Relaxed structures: Pm-3m FeCo(110) on F-43m InP(110)

2 cells of FeCo(110) on 1 of InP(110), with [1-10] along [1-10]; the film is strained by +4.1% and +4.1% in the plane and −4.5% along its normal. The learned potential PET-MAD placed the film on the substrate, for up to three pairs of terminations. DFT then relaxed up to 6 Å on each side of the interface, with the rest of the substrate held and the rest of the film rigid, and the same atoms of each slab alone.

The interface (12 Co, 12 Fe, 11 In and 11 P atoms), relaxed in r2SCAN+rVV10:
46
Lattice="4.162 0 0 0 5.886 0 0 0 46.08" pbc="T T F"
P 2.079 4.235 6.689
In 4.16 5.468 7.35
In 2.084 2.93 8.91
P 0.002 1.466 9.01
P 2.082 4.383 11.043
In 0.002 5.865 11.103
P 0 1.472 13.15
In 2.081 2.943 13.15
In 0 0 15.231
P 2.081 4.415 15.231
P 0 1.472 17.312
In 2.081 2.943 17.312
In 0 0 19.393
P 2.081 4.415 19.393
P 0 1.472 21.474
In 2.081 2.943 21.474
In 4.148 5.859 23.525
P 2.069 4.406 23.583
P 4.105 1.496 25.539
In 2.019 3.007 25.733
In 0.44 0.532 27.779
P 1.461 3.722 28.16
Co 3.189 3.676 29.806
Co 3.149 0.733 29.949
Fe 1.102 2.172 29.867
Fe 1.127 5.18 29.929
Co 1.093 0.74 31.834
Fe 3.175 2.225 31.797
Co 1.094 3.668 31.812
Fe 3.179 5.124 31.806
Co 3.174 0.731 33.775
Fe 1.093 2.204 33.778
Co 3.173 3.673 33.775
Fe 1.093 5.147 33.775
Co 1.089 0.73 35.726
Fe 3.17 2.202 35.726
Co 1.089 3.673 35.726
Fe 3.17 5.145 35.726
Co 3.17 0.73 37.636
Fe 1.089 2.202 37.636
Co 3.17 3.673 37.636
Fe 1.089 5.145 37.636
Co 1.089 0.73 39.546
Fe 3.17 2.202 39.546
Co 1.089 3.673 39.546
Fe 3.17 5.145 39.546

The strained slab of Pm-3m FeCo(110) alone (12 Co and 12 Fe atoms), relaxed in r2SCAN+rVV10:
24
Lattice="4.162 0 0 0 5.886 0 0 0 23.04" pbc="T T F"
Co 3.133 0.628 6.683
Fe 1.051 2.099 6.661
Co 3.133 3.571 6.683
Fe 1.051 5.042 6.661
Co 1.061 0.628 8.58
Fe 3.141 2.099 8.552
Co 1.061 3.571 8.58
Fe 3.141 5.042 8.552
Co 3.129 0.628 10.526
Fe 1.049 2.099 10.528
Co 3.129 3.571 10.526
Fe 1.049 5.042 10.528
Co 1.053 0.628 12.475
Fe 3.134 2.099 12.475
Co 1.053 3.571 12.475
Fe 3.134 5.042 12.475
Co 3.134 0.628 14.385
Fe 1.053 2.099 14.385
Co 3.134 3.571 14.385
Fe 1.053 5.042 14.385
Co 1.053 0.628 16.295
Fe 3.134 2.099 16.295
Co 1.053 3.571 16.295
Fe 3.134 5.042 16.295
